Relaxed point defects in AgMg2InTe4 (I-42m)

Each is one defect in a periodic cell, named by the atoms that it adds and removes. Nearby atoms may have rearranged, and its site needn't be the most stable one. Unless it was free, the lattice is the bulk crystal's, which may come from another functional.

In in place of one Te atom (Ag6In7Mg12Te23, charge +2, atomic moments summing to 0.5 μB), relaxed in r2SCAN+rVV10:
48
Lattice="3.2419 -9.7258 -6.3592 3.2419 9.7258 -6.3592 9.7258 -3.2419 6.3592" pbc="T T T"
Mg 6.52 -3.291 -9.62
Mg 10.128 -0.425 -9.053
Mg 6.044 3.61 -8.934
Te 4.877 -4.823 -8.027
Te 8.005 -1.645 -7.957
Te 4.81 1.46 -7.935
In 6.433 -6.529 -6.387
Ag 9.67 -3.264 -6.406
Ag 3.332 -3.167 -6.437
Ag 3.275 3.236 -6.415
In 12.951 0.031 -6.266
Ag 9.744 3.246 -6.256
In 6.503 -0.007 -6.244
In 6.573 6.515 -6.238
In 3.834 -7.749 -5.344
Te 8.081 -4.91 -4.789
Te 11.305 -1.643 -4.79
Te 4.905 4.824 -4.793
Te 14.563 -4.897 -4.734
Te 4.86 -1.647 -4.718
Te 8.129 1.637 -4.711
Mg 9.747 -6.494 -3.245
Mg 6.524 -3.256 -3.211
Mg 12.886 -3.287 -3.226
Mg 9.752 0.005 -3.161
Mg 3.292 0.06 -3.209
Mg 6.508 3.259 -3.139
Te 11.4 -11.212 -1.614
Te 11.337 -4.906 -1.628
Te 1.749 -1.596 -1.568
Te 8.134 -1.645 -1.635
Te 4.888 1.622 -1.599
Te 11.418 1.637 -1.649
Te 8.143 4.908 -1.615
Te 8.143 -8.041 -1.541
Te 4.943 -4.838 -1.527
Ag 12.647 6.138 -0.333
Ag 6.57 0.023 -0.096
In 9.74 3.221 -0.059
In 9.772 -3.231 -0.035
Te 8.117 1.624 1.544
Te 11.507 -8.103 1.57
Te 8.206 -4.875 1.604
Te 5.01 -1.565 1.617
Te 11.391 -1.608 1.564
Mg 9.808 0.072 3.065
Mg 9.822 -6.444 3.195
Mg 6.587 -3.293 3.171

In in place of one Te atom (Ag6In7Mg12Te23, charge -2, atomic moments summing to 0.4 μB), relaxed in r2SCAN+rVV10:
48
Lattice="3.2419 -9.7258 -6.3592 3.2419 9.7258 -6.3592 9.7258 -3.2419 6.3592" pbc="T T T"
Mg 6.472 -3.146 -9.589
Mg 9.655 0.103 -9.446
Mg 6.528 3.147 -9.413
Te 4.932 -4.8 -8.037
Te 8.146 -1.67 -7.902
Te 4.792 1.611 -7.841
Ag 3.296 -3.288 -6.374
Ag 9.793 -3.276 -6.285
In 6.518 -0.024 -6.346
In 6.189 -6.758 -6.195
Te 14.614 -4.783 -4.888
Te 8.102 -4.911 -4.842
Te 4.881 4.935 -4.77
In 4.516 -8.421 -4.708
Te 4.896 -1.651 -4.743
Te 11.408 -1.609 -4.736
Te 8.142 1.629 -4.744
Mg 9.672 -6.445 -3.205
Mg 6.558 -3.321 -3.234
Mg 13.021 -3.258 -3.181
Mg 3.333 0.05 -3.196
Mg 9.752 -0.014 -3.173
Mg 12.964 3.224 -3.199
Mg 6.487 3.275 -3.204
Te 11.334 -11.289 -1.71
Te 1.671 -1.635 -1.733
Te 4.887 1.697 -1.662
Te 8.141 -8.098 -1.559
Te 4.896 -4.864 -1.596
Te 11.375 -4.89 -1.608
Te 8.105 -1.637 -1.615
Te 11.322 1.648 -1.593
Te 8.131 4.892 -1.646
Ag 6.411 -0.005 -0.093
In 9.829 -9.683 0.036
Ag 6.503 -6.483 0
In 3.293 -3.174 -0.024
In 9.764 -3.238 -0.015
Ag 12.922 0.071 0.074
In 9.655 3.244 0.067
Te 8.116 -4.845 1.596
Te 11.33 -1.605 1.635
Te 4.837 -1.529 1.64
Te 8.002 1.576 1.594
Te 11.442 -8.094 1.692
Mg 6.469 -3.194 3.125
Mg 9.752 0.113 3.182
Ag 9.723 -3.26 6.089

In in place of one Ag atom (Ag5In7Mg12Te24, charge +2), loosely relaxed in r2SCAN+rVV10:
48
Lattice="3.2419 -9.7258 -6.3592 3.2419 9.7258 -6.3592 9.7258 -3.2419 6.3592" pbc="T T T"
Mg 6.539 -3.254 -9.507
Mg 9.74 -0.066 -9.489
Mg 6.418 3.272 -9.495
Te 4.836 -4.826 -7.975
Te 8.091 -1.622 -7.931
Te 4.863 1.617 -7.948
In 6.541 -6.422 -6.461
In 3.245 -9.717 -6.352
Ag 3.245 3.223 -6.354
Ag 9.716 3.229 -6.376
Ag 9.682 -3.264 -6.334
In 6.473 0.004 -6.321
In 12.898 0.052 -6.272
In 6.546 6.428 -6.265
Te 4.876 -8.082 -4.761
Te 14.577 -4.866 -4.769
Te 11.315 -1.647 -4.759
Te 8.118 1.632 -4.762
Te 4.841 4.843 -4.753
Te 8.073 -4.875 -4.734
Te 4.836 -1.627 -4.741
Mg 9.733 -6.48 -3.194
Mg 6.474 -3.219 -3.175
Mg 9.703 -0.007 -3.186
Mg 3.265 0.054 -3.217
Mg 6.49 3.226 -3.192
Mg 12.903 3.224 -3.223
Mg 9.707 6.412 -3.22
Mg 12.937 -3.187 -3.139
Te 11.339 -11.334 -1.6
Te 8.109 -8.109 -1.627
Te 4.857 -4.856 -1.615
Te 11.359 -4.877 -1.629
Te 1.627 -1.629 -1.591
Te 8.098 -1.618 -1.605
Te 4.889 1.597 -1.6
Te 11.37 1.588 -1.616
Te 8.067 4.884 -1.601
In 9.682 3.187 -0.106
Ag 12.966 -6.449 -0.001
In 9.734 -3.244 -0.038
Ag 6.527 0.006 0.005
Te 11.365 -8.07 1.598
Te 8.102 -4.869 1.56
Te 4.903 -1.591 1.613
Te 11.347 -1.627 1.584
Te 8.126 1.63 1.608
Mg 9.79 0.023 3.127

In in place of one Mg atom (Ag6In7Mg11Te24, charge -1), relaxed in r2SCAN+rVV10:
48
Lattice="3.2419 -9.7258 -6.3592 3.2419 9.7258 -6.3592 9.7258 -3.2419 6.3592" pbc="T T T"
Mg 6.493 -3.244 -9.562
Mg 9.622 0.009 -9.607
In 6.442 3.26 -9.49
Te 4.887 -4.858 -7.988
Te 8.082 -1.628 -7.969
Te 4.672 1.416 -7.738
In 6.562 -6.53 -6.46
Ag 9.732 -3.225 -6.363
In 6.409 -0.135 -6.271
Ag 9.788 3.21 -6.236
Te 4.935 -8.201 -4.999
Te 8.093 -4.846 -4.801
Te 14.584 -4.846 -4.752
Te 11.356 -1.612 -4.779
Te 8.118 1.546 -4.77
Te 4.899 4.892 -4.768
Te 4.841 -1.767 -4.637
Mg 6.558 3.257 -3.259
Mg 9.662 -6.49 -3.223
Mg 12.914 -3.27 -3.167
Mg 3.27 -0.022 -3.161
Mg 9.786 0.014 -3.18
Mg 6.579 -3.249 -3.076
Te 7.934 -8.046 -1.725
Te 4.984 1.605 -1.701
Te 11.303 -11.315 -1.611
Te 11.284 -4.898 -1.639
Te 1.647 -1.659 -1.624
Te 8.189 -1.566 -1.568
Te 11.391 1.633 -1.592
Te 8.115 4.871 -1.612
Te 5.065 -4.72 -1.365
In 9.579 -9.655 -0.134
Ag 12.914 6.425 -0.086
Ag 12.988 -6.453 -0.047
In 9.76 -3.245 0.023
Ag 6.495 -0.003 0.016
In 9.741 3.25 -0.007
In 3.316 -3.158 0.053
Ag 12.922 0.011 0.083
Te 11.174 -7.999 1.366
Te 8.111 1.638 1.605
Te 8.142 -4.84 1.654
Te 11.335 -1.627 1.687
Te 4.905 -1.549 1.688
Mg 9.762 -6.496 3.148
Mg 6.502 -3.235 3.18
Mg 9.702 0.013 3.209

In in place of one Mg atom (Ag12In13Mg23Te48, charge +1), relaxed in r2SCAN+rVV10:
96
Lattice="-9.7258 -9.7258 -6.3592 9.7258 -9.7258 -6.3592 6.4839 -6.4839 12.7184" pbc="T T T"
Te 1.63 -17.845 -11.153
In 0.001 -16.208 -9.535
Te 1.644 -14.59 -7.915
In 6.488 -12.982 -6.375
In 0.056 -19.482 -6.323
Ag -3.262 -16.18 -6.342
Ag 3.269 -16.242 -6.334
In -0.054 -12.937 -6.32
Te 4.864 -21.076 -4.761
Te 4.855 -14.585 -4.759
Te 8.113 -11.354 -4.761
Te -4.865 -11.33 -4.766
Te 1.628 -11.349 -4.762
Te -1.621 -8.11 -4.759
Te 4.851 -8.116 -4.754
Te 1.633 -17.821 -4.739
Te -1.633 -14.599 -4.74
Mg 3.255 -19.463 -3.17
Mg 0.002 -16.209 -3.155
Mg 6.483 -16.212 -3.177
Mg -3.251 -12.953 -3.167
Mg 3.244 -12.966 -3.169
Mg 9.725 -12.984 -3.182
Mg 6.472 -9.751 -3.214
Mg -0.002 -9.724 -3.176
Mg -3.226 -6.483 -3.182
Mg 3.225 -6.485 -3.182
Mg -6.459 -9.739 -3.142
Te 1.623 -21.069 -1.591
Te 4.861 -17.836 -1.589
Te -4.862 -14.585 -1.605
Te 1.62 -14.58 -1.596
Te 8.095 -14.584 -1.601
Te -1.609 -11.352 -1.598
Te 11.354 -11.361 -1.607
Te 4.879 -11.343 -1.597
Te -4.855 -8.094 -1.605
Te 1.617 -8.104 -1.604
Te 8.084 -8.107 -1.564
Te -1.605 -4.87 -1.604
Te 4.856 -4.873 -1.606
Ag 6.505 -19.428 -0.01
In -3.236 -16.212 -0.003
In 3.242 -16.199 0.007
In 9.736 -16.202 -0.014
Ag 0.009 -12.964 0.004
Ag 6.485 -12.968 0.002
In -3.225 -9.728 0.007
In 3.238 -9.725 -0.003
Ag 0.011 -6.483 -0.004
In 3.234 -3.24 0.008
Te 4.856 -21.059 1.562
Te 1.63 -17.845 1.599
Te 8.095 -17.819 1.604
Te -1.604 -14.591 1.593
Te 4.863 -14.577 1.603
Te 11.35 -14.584 1.602
Te 1.623 -11.35 1.602
Te 8.101 -11.342 1.592
Te -1.613 -8.092 1.599
Te 4.876 -8.108 1.591
Te 1.623 -4.871 1.602
Mg 9.732 -19.434 3.143
Mg 3.219 -19.444 3.214
Mg 0.008 -16.211 3.173
Mg 6.477 -16.195 3.181
Mg 12.958 -16.232 3.164
Mg -3.231 -12.972 3.159
Mg 3.242 -12.964 3.183
Mg 9.724 -12.969 3.181
Mg 0.013 -9.713 3.166
Mg 6.487 -9.724 3.184
Mg 3.252 -6.485 3.177
Te 14.603 -14.608 4.737
Te -1.632 -11.329 4.744
Te -1.615 -17.816 4.761
Te 4.853 -17.825 4.752
Te 11.327 -17.839 4.763
Te 1.621 -14.595 4.767
Te 8.105 -14.59 4.758
Te 4.862 -11.344 4.753
Te 1.634 -8.109 4.757
Te 8.115 -8.116 4.761
Ag 16.191 -16.224 6.348
In 12.939 -13.031 6.318
In 0.033 -12.909 6.319
Ag 3.255 -9.723 6.349
Ag 3.245 -16.202 6.361
Ag 9.716 -16.213 6.353
In 6.482 -12.964 6.358
Ag 9.729 -9.728 6.364
Ag 3.252 -3.25 6.363
Te 1.635 -11.337 7.962
Te 8.109 -11.344 7.956
Te 4.868 -8.116 7.958
Mg 6.492 -9.726 9.539

One Ag vacancy (Ag11In12Mg24Te48, charge -1), relaxed in r2SCAN+rVV10:
95
Lattice="-9.7258 -9.7258 -6.3592 9.7258 -9.7258 -6.3592 6.4839 -6.4839 12.7184" pbc="T T T"
Te 1.51 -17.944 -11.253
Mg 0.055 -16.269 -9.608
Te 1.625 -21.073 -7.99
Te -1.623 -17.825 -7.985
Te 1.623 -14.606 -7.984
In 0.002 -19.45 -6.391
Ag 3.247 -16.207 -6.366
In 0.003 -12.984 -6.38
Ag 3.259 -9.729 -6.356
In 6.542 -12.914 -6.314
Te 8.22 -11.238 -4.886
Te 4.856 -21.087 -4.759
Te 1.617 -17.824 -4.765
Te -1.63 -14.597 -4.767
Te 4.869 -14.585 -4.768
Te -4.875 -11.354 -4.76
Te 1.618 -11.352 -4.766
Te -1.629 -8.109 -4.757
Te 4.879 -8.107 -4.754
Mg -6.537 -9.673 -3.251
Mg 3.236 -19.455 -3.185
Mg -0.01 -16.211 -3.18
Mg 6.482 -16.209 -3.181
Mg -3.257 -12.966 -3.195
Mg 3.241 -12.976 -3.183
Mg 9.675 -12.918 -3.243
Mg 6.543 -9.782 -3.24
Mg -0.007 -9.733 -3.18
Mg -3.243 -6.47 -3.174
Mg 3.255 -6.498 -3.187
Te 4.862 -17.836 -1.596
Te 1.604 -14.581 -1.598
Te 8.109 -14.577 -1.612
Te -1.625 -11.36 -1.605
Te 4.875 -11.351 -1.618
Te -4.877 -8.111 -1.619
Te 1.614 -8.109 -1.604
Te -1.621 -4.858 -1.609
Te 4.857 -4.866 -1.599
In 3.19 -3.196 -0.062
Ag 6.485 -19.462 0.005
In 3.227 -16.214 0.007
In 9.736 -16.199 -0.004
Ag -0.025 -12.979 0.016
Ag 6.481 -12.97 -0.002
In -3.259 -9.732 -0.007
In 3.244 -9.736 -0.011
Ag 0.001 -6.476 -0.006
Ag 6.487 -6.495 -0.023
Te 4.863 -21.084 1.604
Te 1.608 -17.832 1.615
Te 8.107 -17.828 1.598
Te -1.63 -14.592 1.625
Te 4.859 -14.583 1.604
Te 11.361 -14.583 1.605
Te 1.616 -11.353 1.598
Te 8.1 -11.342 1.595
Te -1.621 -8.107 1.591
Te 4.861 -8.102 1.59
Te 1.621 -4.858 1.6
Mg 3.244 -19.469 3.175
Mg 9.743 -19.447 3.183
Mg -0.057 -16.264 3.237
Mg 6.483 -16.21 3.181
Mg 13.017 -16.155 3.234
Mg -3.302 -13.018 3.235
Mg 3.228 -12.973 3.195
Mg 9.727 -12.964 3.178
Mg -0.009 -9.732 3.185
Mg 6.474 -9.724 3.178
Mg 3.231 -6.478 3.168
Te 1.605 -14.588 4.749
Te -1.624 -11.354 4.747
Te 4.852 -17.825 4.758
Te 11.358 -17.83 4.751
Te 8.108 -14.591 4.764
Te 4.854 -11.339 4.763
Te 11.347 -11.348 4.763
Te 1.63 -8.112 4.758
Te 8.095 -8.106 4.762
Te 4.859 -4.864 4.752
Te 14.702 -14.702 4.876
In 13.023 -13.021 6.303
Ag 3.23 -3.232 6.338
Ag 3.224 -16.206 6.358
In -0.054 -13.015 6.409
In 6.486 -12.959 6.371
Ag 3.249 -9.715 6.38
Ag 9.724 -9.726 6.36
In 6.471 -6.481 6.38
Te 1.616 -11.352 7.949
Te 8.106 -11.338 7.975
Te 4.864 -8.108 7.984
Mg 6.539 -9.678 9.599
Te 7.989 -7.994 11.238

Mg in place of one In atom (Ag12In11Mg25Te48, charge -1), relaxed in r2SCAN+rVV10:
96
Lattice="-9.7258 -9.7258 -6.3592 9.7258 -9.7258 -6.3592 6.4839 -6.4839 12.7184" pbc="T T T"
Te 1.615 -17.837 -11.104
Mg -0.049 -16.229 -9.52
Te 1.626 -14.611 -7.962
In 0.002 -12.996 -6.357
Ag -3.24 -9.729 -6.361
Ag 3.238 -9.737 -6.358
Ag 3.225 -16.236 -6.322
In 6.492 -12.955 -6.34
Ag 9.717 -9.728 -6.349
Te 4.848 -21.084 -4.755
Te 1.601 -17.858 -4.767
Te 4.865 -14.59 -4.765
Te -4.849 -11.351 -4.767
Te 1.619 -11.354 -4.756
Te 4.847 -8.108 -4.774
Te -1.621 -14.608 -4.744
Te 8.106 -11.348 -4.744
Te -1.63 -8.11 -4.747
Mg 3.223 -19.41 -3.204
Mg 0.047 -16.244 -3.198
Mg 6.487 -16.2 -3.173
Mg -3.243 -12.986 -3.181
Mg 3.249 -12.971 -3.175
Mg 9.774 -12.95 -3.161
Mg -6.508 -9.777 -3.159
Mg -0.003 -9.735 -3.175
Mg 6.504 -9.679 -3.165
Mg -3.257 -6.492 -3.164
Mg 3.243 -6.484 -3.183
Te 4.879 -17.835 -1.594
Te 1.613 -14.575 -1.593
Te 8.104 -14.577 -1.609
Te -1.622 -11.357 -1.598
Te 4.874 -11.348 -1.615
Te 11.327 -11.333 -1.596
Te -4.88 -8.109 -1.604
Te 1.618 -8.108 -1.603
Te 8.124 -8.128 -1.601
Te -1.626 -4.868 -1.596
Te 4.867 -4.873 -1.596
Ag 6.487 -19.451 0.001
In 3.244 -16.208 -0.006
In 9.722 -16.194 0
Ag -0.003 -12.971 0.008
Ag 12.934 -12.955 -0.024
Ag 6.505 -12.942 0.017
In -3.264 -9.733 0
In 3.262 -9.73 0
Mg 9.725 -9.729 -0.005
Ag -0.005 -6.493 -0.002
Ag 6.515 -6.515 -0.021
In 3.245 -3.252 -0.001
Te 4.863 -21.06 1.586
Te 1.611 -17.836 1.599
Te 8.106 -17.836 1.605
Te -1.63 -14.595 1.597
Te 4.862 -14.584 1.591
Te 11.342 -14.581 1.612
Te 1.619 -11.349 1.607
Te 8.121 -11.328 1.59
Te -1.625 -8.11 1.602
Te 4.876 -8.111 1.61
Te 1.619 -4.886 1.592
Mg 3.237 -19.459 3.178
Mg 9.716 -19.463 3.193
Mg -0.01 -16.214 3.178
Mg 6.476 -16.21 3.175
Mg 12.954 -16.208 3.176
Mg -3.256 -12.972 3.173
Mg 3.239 -12.979 3.184
Mg 9.673 -12.946 3.159
Mg 6.5 -9.782 3.162
Mg -0.005 -9.73 3.185
Mg 3.251 -6.495 3.179
Te 11.345 -11.348 4.74
Te 8.1 -8.113 4.746
Te 4.862 -17.835 4.758
Te 11.342 -17.835 4.758
Te 1.613 -14.598 4.761
Te 8.104 -14.61 4.767
Te 14.586 -14.599 4.758
Te -1.63 -11.354 4.755
Te 4.837 -11.346 4.774
Te 1.62 -8.111 4.764
Te 4.855 -4.865 4.767
In 12.953 -12.956 6.347
Ag 9.723 -9.731 6.343
In 6.486 -6.501 6.338
In -0.021 -12.983 6.374
In 6.476 -12.977 6.355
Ag 3.23 -9.73 6.373
Te 1.614 -11.352 7.968
Te 8.099 -11.344 7.956
Te 4.856 -8.108 7.963
Mg 6.474 -9.729 9.543
Te 8.093 -8.103 11.119
